Relaxed structures: Ru(0001) on Si-ended La2SiO5(010) (X1 oxyorthosilicate structure)

The metal film is strained to fit the substrate, and the learned potential PET-MAD placed it. DFT then relaxed the substrate's upper half and the film's two nearest planes, with the rest of the film rigid.

The substrate's slab alone (16 La, 40 O and 8 Si atoms), relaxed in r2SCAN+rVV10:
64
Lattice="7.0313 0 0 -2.9526 8.806 0 0 0 33.6188" pbc="T T F"
O 0.144 1.628 5.527
O 2.552 3.244 5.532
La 0.231 4.058 5.5
O -1.67 5.213 5.527
La 2.354 1.111 5.811
O 1.194 8.275 6.487
La 3.935 4.529 7.015
O 1.504 5.578 7.095
La 5.957 1.136 7.429
O -0.82 3.433 7.473
Si 1.456 7.134 7.601
O 3.751 1.999 7.805
O 1.385 1.006 8.055
O 2.86 7.541 8.376
O 0.318 7.122 8.813
Si 2.566 1.809 8.922
La 0.106 4.657 9.191
O 4.874 5.478 9.228
O 2.184 3.332 9.354
La -1.948 7.829 9.542
O 6.316 0.836 10.131
O 2.873 0.88 10.206
La 1.556 7.848 10.911
O -1.085 3.371 11.02
La 3.622 4.504 10.999
O 1.389 5.478 11.103
Si 6.129 1.794 11.424
O 3.756 7.014 11.508
O -0.803 7.628 11.762
O 4.873 1.211 12.289
O 0.327 1.808 12.521
Si -2.057 7.032 12.609
O 2.737 3.406 12.947
La 0.471 4.35 12.976
O 5.164 5.467 13.023
La 2.561 1.004 13.056
O 1.094 7.897 13.86
O -2.345 7.958 13.886
La 6.091 1.167 14.703
O -0.768 3.549 14.776
La 3.973 4.194 14.817
O 1.836 5.488 14.814
O 1.428 1.227 15.206
Si 1.47 7.05 15.172
O 3.869 1.726 15.393
O 2.642 7.838 16.022
Si 2.507 1.7 16.305
O 0.277 6.893 16.306
La -1.99 7.525 16.281
O 4.854 5.231 16.797
O 2.46 3.217 16.881
La 0.273 4.44 16.915
O -0.345 1.969 17.07
O 2.379 0.584 17.51
O 2.036 5.598 18.441
La 1.659 7.945 18.449
O -2.672 8.008 18.465
La 3.776 4.278 18.614
Si -0.644 2.101 18.667
O -0.834 3.717 18.907
Si 1.483 0.193 18.97
O 5.03 1.357 19.087
O 0.752 1.575 19.453
O -0.296 8.275 19.747

The strained film alone (40 Ru atoms), relaxed in r2SCAN+rVV10:
40
Lattice="7.0313 0 0 -2.9526 8.806 0 0 0 33.6188" pbc="T T F"
Ru 5.762 0.442 22.04
Ru 1.248 1.323 22.04
Ru 3.765 2.204 22.04
Ru -0.749 3.084 22.04
Ru 1.768 3.965 22.04
Ru 4.285 4.845 22.04
Ru -0.228 5.726 22.04
Ru 2.289 6.606 22.04
Ru -2.225 7.487 22.04
Ru 0.292 8.368 22.04
Ru 4.249 0.735 24.107
Ru -0.265 1.616 24.107
Ru 2.252 2.496 24.107
Ru 4.769 3.377 24.107
Ru 0.255 4.258 24.107
Ru 2.773 5.138 24.107
Ru -1.742 6.019 24.107
Ru 0.776 6.899 24.107
Ru 3.293 7.78 24.107
Ru -1.221 8.661 24.107
Ru 5.766 0.439 26.24
Ru 1.252 1.32 26.24
Ru 3.769 2.2 26.24
Ru -0.745 3.081 26.24
Ru 1.772 3.962 26.24
Ru 4.29 4.842 26.24
Ru -0.224 5.723 26.24
Ru 2.293 6.603 26.24
Ru -2.221 7.484 26.24
Ru 0.296 8.364 26.24
Ru 4.261 0.733 28.368
Ru -0.253 1.613 28.368
Ru 2.264 2.494 28.368
Ru 4.782 3.374 28.368
Ru 0.268 4.255 28.368
Ru 2.785 5.136 28.368
Ru -1.729 6.016 28.368
Ru 0.788 6.897 28.368
Ru 3.305 7.777 28.368
Ru -1.209 8.658 28.368
